Relaxed structures: amorphous Al90Sc10 oxynitride with 27% N

A learned potential made each cell by melting and quenching, and DFT then relaxed it at 0 K.

A cell of the glass, with its volume free (Al39N15O42Sc4), relaxed in r2SCAN+rVV10:
100
Lattice="10.3446 0 0 0 10.3446 0 0 0 10.3446" pbc="T T T"
O 2.807 0.019 0.142
O 1.725 5.33 0.061
O 7.823 3.314 0.234
Al 0.091 4.702 0.322
N 8.91 5.857 0.324
Al 9.524 7.605 0.286
O 5.528 0.205 0.463
O 9.108 1.291 0.569
O 4.036 3.053 1.01
Al 9.725 10.125 1.146
O 3.766 5.918 1.213
Al 2.228 6.785 1.206
O 0.536 7.332 1.447
Sc 5.516 6.737 1.555
O 8.628 8.768 1.647
Al 8.736 2.6 1.803
Al 2.603 9.983 1.825
N 9.945 3.98 1.942
Al 8.743 5.432 2.091
O 0.883 10.221 2.137
O 6.991 5.461 2.248
Al 5.501 10.276 2.193
O 5.952 8.539 2.336
O 2.877 8.29 2.371
Al 3.782 2.555 2.665
N 3.821 0.662 2.865
O 9.324 1.303 3.046
O 1.902 5.612 3.008
O 7.421 2.985 3.051
Al 7.591 8.877 3.12
Al 0.829 4.153 3.249
O 2.234 3.049 3.37
N 6.767 0.223 3.526
O 4.74 3.802 3.532
O 9.339 6.255 3.473
Sc 0.612 7.451 3.465
Al 6.424 4.399 3.56
Al 0.251 0.302 3.757
Al 3.521 5.17 3.93
N 4.812 6.509 3.85
Al 7.847 1.569 4.004
Al 3.653 7.916 3.983
O 9.744 9.101 4.076
Al 3.301 0.411 4.769
O 2.119 7.479 4.789
N 0.059 3.93 4.92
N 1.475 0.658 5.024
Al 9.164 5.383 5.045
N 7.289 8.283 4.974
N 7.223 5.173 5.076
Al 6.082 9.747 5.072
Al 6.171 6.766 5.151
N 4.283 9.205 5.231
Sc 1.98 2.938 5.423
O 8.51 1.798 5.579
Al 9.093 8.449 5.615
O 3.81 1.82 5.741
N 2.906 4.878 5.692
N 10.003 6.835 5.94
Al 1.637 6.331 6.157
O 6.328 0.701 6.264
Al 9.566 2.987 6.359
Al 0.81 0.382 6.738
Al 7.059 4.662 6.844
N 5.285 6.712 6.849
N 9.455 9.857 6.837
Al 5.146 1.949 6.872
O 5.513 3.741 6.896
Al 4.245 5.1 6.899
Al 4.096 8.206 6.869
O 8.871 4.522 6.987
Al 7.942 0.678 7.066
O 0.779 2.344 7.116
O 2.55 7.43 7.328
Al 9.746 6.045 7.616
N 1.069 5.317 7.818
O 8.499 2.098 7.94
O 1.835 10.158 7.945
Al 1.37 3.56 8.406
O 7.128 5.489 8.396
O 4.37 9.149 8.37
O 5.215 1.432 8.497
Al 9.095 9.114 8.48
O 7.438 9.825 8.514
O 3.888 5.564 8.691
O 9.295 7.385 8.668
Al 2.231 6.358 8.805
Al 5.612 6.433 8.793
O 2.956 3.213 9.062
Al 2.686 9.254 9.106
Al 5.874 9.517 9.377
O 0.032 3.341 9.535
Al 8.9 2.369 9.562
Sc 3.997 1.596 9.93
O 2.377 7.723 9.93
O 5.95 7.766 9.915
O 10.002 9.286 9.98
Al 7.393 4.934 10.088
Al 3.848 4.55 10.334
O 5.669 5.173 10.294

A cell of the glass, with its volume free (Al39N16O42Sc5), relaxed in r2SCAN+rVV10:
102
Lattice="10.3824 0 0 0 10.3824 0 0 0 10.3824" pbc="T T T"
O 9.371 3.222 0.048
Sc 0.466 7.307 0.071
Al 2.458 1.893 0.213
Al 8.693 4.852 0.207
Al 5.23 0.34 0.285
Al 2.853 9.143 0.349
O 4.307 5.27 0.384
Al 6.064 5.464 0.366
O 9.12 8.397 0.423
N 6.588 7.159 0.675
O 8.635 0.79 0.828
O 4.641 9.103 0.848
Sc 7.234 2.237 0.963
N 7.139 4.3 1.187
Sc 10.304 1.724 1.51
Al 3.128 5.978 1.604
O 9.215 5.97 1.562
N 1.384 6.537 1.827
Al 8.303 7.539 1.751
O 5.313 1.282 1.9
O 2.118 1.672 1.942
Al 5.501 7.993 2.021
O 2.198 9.32 2.014
Al 0.213 5.29 2.561
N 0.192 3.453 2.717
O 2.986 4.424 2.719
Sc 3.579 0.275 2.852
N 4.345 6.731 2.887
Al 1.271 8.069 2.902
O 7.105 8.13 2.921
O 7.401 2.441 3.02
Al 7.233 4.239 2.969
O 9.879 8.4 2.995
Al 2.131 2.951 3.247
O 10.059 0.832 3.328
O 4.885 9.261 3.36
Al 5.593 2.288 3.49
Al 4.191 5.121 3.823
O 3.737 2.085 3.906
N 5.697 4.124 4.043
Al 10.052 2.401 4.138
O 8.027 5.304 4.099
Al 9.533 9.731 4.091
O 0.245 5.853 4.244
Al 4.015 7.984 4.263
N 2.157 8.077 4.584
Al 6.85 8.653 4.573
O 7.889 10.127 4.706
O 1.278 2.484 4.876
O 5.808 1.451 5.049
Al 1.612 6.444 5.241
O 3.106 5.419 5.276
Al 9.188 6.164 5.285
Al 6.82 4.857 5.411
O 8.2 7.673 5.38
O 3.268 10.379 5.391
O 8.918 2.285 5.463
Al 7.433 1.255 5.703
Al 4.147 1.561 5.732
N 5.329 8.266 5.676
O 10.362 9.51 5.664
Al 1.745 9.482 5.939
O 3.25 2.918 6.511
Al 1.533 2.36 6.623
N 8.385 5.08 6.599
O 0.397 6.497 6.559
N 5.585 5.393 6.662
Al 4.297 9.455 6.705
Al 3.797 4.672 6.84
Al 8.874 3.34 6.923
Sc 8.638 9.09 6.912
Al 5.955 7.165 7.019
O 7.308 0.137 7.112
O 1.431 0.663 7.224
N 7.145 2.693 7.319
O 2.768 8.637 7.27
O 4.758 0.651 7.351
N 0.304 3.436 7.583
Al 0.746 5.341 7.868
Al 6.252 4.154 7.952
N 2.629 5.622 8.048
N 7.481 7.647 8.022
Al 6.296 1.23 8.105
Al 8.378 6.08 8.176
O 4.91 7.79 8.42
O 4.62 3.872 8.464
Al 3.154 7.349 8.48
O 9.439 9.998 8.588
Al 0.74 0.06 8.739
O 7.166 5.094 9.193
N 9.895 5.781 9.239
Al 0.444 3.138 9.418
Al 3.357 4.548 9.447
Al 6.386 8.065 9.488
O 1.33 9.136 9.709
O 6.009 1.715 9.786
O 6.714 9.77 9.835
O 0.803 1.384 9.917
N 2.061 3.575 10.122
Al 8.505 9.864 10.086
O 3.455 0.51 10.215
O 2.836 7.383 10.227

A cell of the glass, with its volume free (Al39N15O42Sc4), relaxed in r2SCAN+rVV10:
100
Lattice="10.2608 0 0 0 10.2608 0 0 0 10.2608" pbc="T T T"
N 2.483 0.681 0.038
Al 2.513 6.457 0.072
O 4.067 3.216 0.224
Al 5.586 6.177 0.324
O 9.278 4.885 0.436
O 2.654 8.181 0.358
Sc 0.857 9.199 0.563
Al 7.053 9.476 0.914
N 4.951 10.171 0.879
Al 4.079 1.594 1.088
Al 8.387 2.319 1.134
Al 2.525 3.754 1.061
O 10.252 7.407 1.271
N 6.053 7.775 1.3
Al 1.217 1.493 1.498
O 7.403 0.939 1.609
O 2.404 5.48 1.576
O 5.63 5.353 1.948
O 8.488 9.094 1.927
O 7.678 3.687 2.102
N 9.879 2.22 2.199
Al 9.049 4.836 2.216
Al 4.769 8.877 2.178
N 2.472 2.51 2.419
N 0.981 10.04 2.422
N 5.104 2.269 2.673
Al 6.021 3.83 2.689
Al 6.57 6.707 2.708
O 8.29 6.353 2.833
Al 9.39 7.869 2.843
Al 6.373 1.011 3.013
O 0.276 4.879 3.133
Sc 9.334 0.37 3.188
Al 1.692 5.957 3.231
O 3.449 8.151 3.167
O 5.622 9.759 3.516
O 0.831 7.503 3.689
Al 2.01 9.229 3.743
Al 3.633 2.132 3.834
Sc 0.719 3.025 3.817
O 3.188 0.416 4.272
O 7.566 1.383 4.329
O 5.795 6.754 4.291
O 6.297 4.096 4.471
N 9.024 8.938 4.533
N 2.911 5.621 4.552
Al 4.02 7.077 4.56
O 0.373 1.316 4.92
Al 4.831 10.069 5.125
O 2.672 2.892 5.198
Al 6.71 2.572 5.331
O 5.076 1.792 5.388
Al 0.154 8.035 5.362
Al 6.183 5.518 5.53
O 9.716 3.567 5.582
O 4.232 8.436 5.685
N 1.547 9.229 5.718
Al 1.916 0.855 5.816
Al 8.057 9.822 5.848
Al 3.358 4.45 5.894
O 6.302 9.891 6.117
Al 9.891 2.003 6.436
O 7.677 5.724 6.373
Al 9.352 5.012 6.495
O 4.693 5.631 6.502
N 10.17 6.615 6.493
O 3.443 0.494 6.812
O 6.952 3.125 6.944
Al 3.001 8.939 6.856
Al 4.555 1.844 7.145
N 8.653 0.89 7.211
O 8.244 8.689 7.273
O 1.152 1.688 7.354
O 2.652 7.282 7.452
O 3.935 3.466 7.561
Al 7.788 7.042 7.557
Al 4.372 6.897 7.916
Al 0.97 7.035 7.864
O 6.081 7.368 7.913
O 9.382 4.215 8.144
Sc 6.152 9.426 8.063
Al 7.399 1.931 8.157
O 5.729 1.254 8.323
O 4.15 8.919 8.427
Al 9.125 9.763 8.543
O 0.021 8.297 8.924
Al 1.305 1.522 9.132
Al 4.596 4.194 9.105
O 8.269 6.407 9.118
N 1.061 5.958 9.324
Al 8.005 4.542 9.354
Al 0.337 4.328 9.465
N 4.077 5.953 9.508
O 7.583 9.651 9.511
O 6.274 4.766 9.557
O 10.175 0.482 9.665
O 7.96 2.698 9.692
Al 9.764 6.77 10.004
Al 3.625 9.548 10.005
N 1.255 3.024 10.182

A cell of the glass, with its volume free (Al40N16O42Sc4), relaxed in r2SCAN+rVV10:
102
Lattice="10.4495 0 0 0 10.4495 0 0 0 10.4495" pbc="T T T"
Al 4.814 3.301 0.17
N 9.53 2.769 0.402
O 6.514 2.66 0.451
Sc 8.692 6.817 0.633
Al 5.884 0.916 0.742
O 1.764 1.822 0.688
N 3.082 6.287 0.8
O 6.511 7.032 0.858
Al 2.711 8.146 0.888
Sc 9.38 0.659 0.97
Al 7.01 9.004 0.954
Al 1.227 5.992 1.089
O 7.462 0.261 1.364
O 0.978 4.354 1.81
N 2.882 9.829 1.754
N 3.915 3.611 1.89
Al 9.674 3.76 1.926
N 1.122 7.641 1.937
Al 2.144 2.938 1.985
O 8.87 5.346 2.154
Al 3.639 5.442 2.345
O 7.999 8.164 2.31
O 5.116 1.089 2.397
O 5.545 8.785 2.529
Al 1.299 9.422 2.553
N 10.208 10.324 2.622
Al 6.307 7.235 2.768
Al 4.353 9.996 2.917
O 5.156 5.867 3.027
O 9.128 2.645 3.214
Al 4.958 2.676 3.166
Al 9.125 9.034 3.37
O 1.499 2.36 3.493
O 2.587 5.944 3.765
Al 8.716 6.068 3.757
Al 1.173 7.147 3.78
O 9.799 7.439 3.938
Sc 10.201 1.188 4.335
O 1.561 8.87 4.267
N 6.333 3.413 4.374
N 7.091 6.52 4.368
O 3.957 2.375 4.628
Al 8.186 3.196 4.618
Al 5.768 5.206 4.605
O 9.201 4.742 4.84
O 4.14 9.827 4.768
O 9.159 9.848 4.922
Al 2.256 2.654 5.064
O 0.935 6.612 5.532
Al 2.731 9.103 5.534
O 6.344 0.751 5.592
Al 5.469 2.235 5.671
Al 2.75 5.853 5.666
O 1.31 1.354 5.786
O 8.915 2.162 5.85
Al 0.114 5.112 5.885
N 1.769 4.166 6.053
N 4.599 5.428 6.079
Al 7.299 6.974 6.124
Al 5.464 9.846 6.088
Sc 10.142 8.628 6.152
O 6.016 8.18 6.34
N 3.112 7.62 6.464
O 8.767 7.477 6.78
O 1.705 9.591 6.898
Al 4.729 7.098 6.959
O 6.955 5.38 7.061
N 4.919 2.648 7.325
Al 1.114 0.741 7.433
Al 5.3 4.383 7.524
O 9.84 10.428 7.453
Al 8.935 1.656 7.585
N 10.114 5.049 7.654
O 4.738 10.16 7.744
Al 1.125 3.836 7.766
O 0.218 2.267 8.14
Al 8.341 4.884 8.073
Al 2.137 8.221 8.054
Al 4.185 1.369 8.338
O 8.015 3.167 8.272
O 0.253 8.132 8.378
O 2.435 1.071 8.61
O 2.121 6.412 8.557
Al 0.348 6.381 8.684
N 4.945 7.221 8.8
Al 9.615 9.558 9.059
O 8.37 0.88 9.207
Al 4.656 9.015 9.171
O 1.771 3.916 9.377
N 4.962 4.702 9.425
O 7.833 5.731 9.545
Al 3.552 5.951 9.499
N 2.861 8.966 9.647
Al 6.129 6.183 9.772
Al 7.973 2.512 9.904
Al 0.704 2.621 9.945
O 4.469 1.585 10.111
O 0.386 10.405 10.081
O 8.527 8.712 10.226
Al 2.233 0.211 10.349
O 10.413 6.108 10.345
O 5.703 9.714 10.39

A cell of the glass, with its volume free (Al39N16O42Sc5), relaxed in r2SCAN+rVV10:
102
Lattice="10.3478 0 0 0 10.3478 0 0 0 10.3478" pbc="T T T"
O 3.979 3.023 0.144
O 3.727 7.371 0.434
O 8.475 1.506 0.547
Al 4.795 9.067 0.64
Al 1.564 9.449 0.636
Al 8.469 3.379 0.736
Al 10.327 1.379 0.816
O 9.132 5.198 0.813
N 3.354 10.338 0.76
O 6.598 9.833 1.045
N 2.115 4.989 1.142
O 6.274 6.115 1.407
Al 0.309 4.706 1.648
Al 2.555 6.747 1.623
O 1.203 7.907 1.57
O 10.09 3.024 1.704
Al 3.261 3.643 1.739
O 8.78 8.053 1.674
O 0.745 0.262 1.947
O 7.207 3.294 2.127
Al 3.502 0.624 2.428
O 4.95 8.651 2.361
Al 6.156 4.76 2.513
O 2.62 2.216 2.59
Sc 6.95 7.866 2.609
Sc 7.024 0.788 2.739
Al 10.113 7.577 2.745
O 5.066 1.216 2.973
N 4.482 4.143 3.054
O 0.106 5.83 3.061
O 3.083 6.767 3.367
Al 0.86 10.257 3.631
O 8.489 1.654 3.718
O 2.649 10.063 3.665
Al 4.312 7.976 3.812
Al 7.926 3.383 3.851
O 7.223 5.02 3.858
Al 4.777 2.571 4.098
O 5.717 7.012 4.138
N 0.091 8.724 4.143
O 7.153 9.569 4.09
Al 3.471 5.21 4.228
Al 1.988 2.476 4.272
O 1.867 4.227 4.276
O 8.312 7.283 4.383
O 0.655 1.401 4.609
Al 0.296 5.06 4.677
O 6.374 2.633 4.801
N 9.358 3.786 5.07
Al 7.009 6.314 5.09
O 4.521 9.169 5.093
Al 8.849 8.801 5.2
Al 9.347 1.786 5.299
N 3.435 1.906 5.309
Al 3.202 10.322 5.373
Al 6.164 9.389 5.573
Al 0.976 8.111 5.656
O 8.896 0.097 5.909
N 3.957 5.32 5.937
N 0.958 6.227 5.995
N 2.079 9.329 6.341
O 6.888 5.16 6.45
Al 6.395 2.088 6.498
O 6.877 8.088 6.519
Al 8.373 4.076 6.633
O 5.859 0.38 6.718
O 9.776 8.208 6.716
Al 2.397 5.425 6.849
N 8.121 2.296 6.972
Al 3.431 2.542 7.123
Al 5.25 4.874 7.13
Al 10.15 6.664 7.402
N 5.19 3.04 7.462
Al 8.799 0.671 7.596
O 9.131 5.271 7.634
O 0.137 1.337 7.748
N 2.133 3.774 7.834
Sc 1.499 10.154 8.028
N 3.292 1.024 8.234
Al 4.967 0.269 8.312
O 2.687 6.464 8.27
Al 6.808 8.355 8.305
Al 0.739 2.774 8.616
N 7.99 9.764 8.755
N 5.029 5.182 9.002
Al 3.471 7.829 9.041
N 5.083 8.859 8.986
O 10.227 6.818 9.181
Al 5.586 3.237 9.289
O 7.467 7.017 9.329
O 9.772 3.571 9.43
Al 9.301 5.283 9.406
O 2.084 8.825 9.352
O 5.908 1.384 9.458
Sc 3.045 4.908 9.492
O 7.132 4.02 9.939
Al 3.097 1.465 10.014
Al 6.421 5.752 10.029
Sc 9.197 8.378 10.039
Al 7.292 0.462 10.08
O 1.39 1.951 10.107
O 0.05 10.003 10.093

A cell of the glass, with its volume free (Al39N15O42Sc4), relaxed in r2SCAN+rVV10:
100
Lattice="10.3231 0 0 0 10.3231 0 0 0 10.3231" pbc="T T T"
Al 9.633 4.718 0.044
O 2.774 7.508 0.093
O 0.205 1.035 0.339
N 6.175 2.964 0.4
O 0.989 5.035 0.411
O 10.098 7.837 0.704
O 3.635 4.07 0.79
Al 4.416 10.274 0.782
N 3.005 1.139 0.972
Al 4.323 7.01 0.97
Al 7.495 0.06 1.124
Al 7.779 3.128 1.278
O 5.781 5.766 1.307
Sc 1.327 6.769 1.386
O 8.751 4.662 1.622
O 5.835 0.555 1.725
N 4.463 8.707 1.788
O 8.404 1.512 1.878
N 7.47 8.776 1.93
Al 10.117 1.159 2.064
O 3.173 6.221 2.157
Al 3.456 4.514 2.638
Al 2.631 1.575 2.658
Sc 9.125 8.199 2.666
O 0.945 2.251 2.867
Al 6.337 5.18 2.863
Al 5.975 9.2 2.883
O 10.2 9.975 2.95
O 3.82 2.762 3.147
O 7.077 3.522 3.081
O 0.048 6.377 3.119
Sc 5.724 1.956 3.281
Al 9.11 5.182 3.268
Al 3.413 8.839 3.288
O 1.81 8.074 3.617
N 2.707 0.176 3.828
O 1.973 4.705 3.829
O 4.863 5.042 3.761
O 7.591 6.047 3.8
O 6.526 0.11 4.049
Al 1.069 9.628 4.184
Al 0.937 3.368 4.307
O 9.502 3.857 4.357
Al 1.593 6.424 4.379
O 4.76 8.544 4.402
N 8.498 8.452 4.937
Al 7.905 3.061 5.064
O 6.293 2.239 5.161
Al 7.838 10.161 5.186
O 8.829 1.457 5.342
Al 4.461 5.352 5.437
O 3.14 6.557 5.38
Al 7.295 6.952 5.386
Al 2.539 0.894 5.535
N 1.58 2.492 5.783
O 0.518 6.605 5.793
N 0.906 10.138 5.938
Al 4.299 7.821 5.951
Al 0.044 1.568 6.26
O 4.457 3.874 6.333
N 5.644 6.61 6.29
Al 9.541 7.775 6.337
O 7.415 4.143 6.378
Al 5.777 1.208 6.496
N 3.926 1.107 6.685
O 8.35 6.529 6.717
O 6.942 10.16 6.761
Al 3.023 3.012 7.25
Al 0.856 5.526 7.231
Al 5.886 3.833 7.422
O 9.934 4.323 7.432
O 2.333 4.643 7.536
O 3.778 8.492 7.523
Al 8.365 5.058 7.691
Al 0.502 9.863 7.736
O 6.429 2.209 7.805
O 10.09 1.203 7.965
N 9.409 8.727 7.991
Al 3.728 10.27 8.092
Al 5.867 6.716 8.227
Al 7.644 9.418 8.313
O 6.635 5.071 8.548
N 1.163 6.818 8.495
O 4.488 3.675 8.814
Al 2.431 8.058 8.781
O 6.606 8.138 8.762
N 2.001 9.863 8.791
O 2.4 2.37 8.974
O 8.942 5.911 9.298
Al 9.89 7.421 9.291
N 4.773 0.608 9.43
Al 6.316 1.601 9.442
Sc 2.65 5.136 9.441
Al 9.265 1.522 9.479
O 4.611 6.214 9.497
N 7.778 0.446 9.651
Al 1.806 0.967 9.923
O 8.92 3.139 10.027
Al 3.896 2.482 10.148
Al 5.479 4.621 10.163
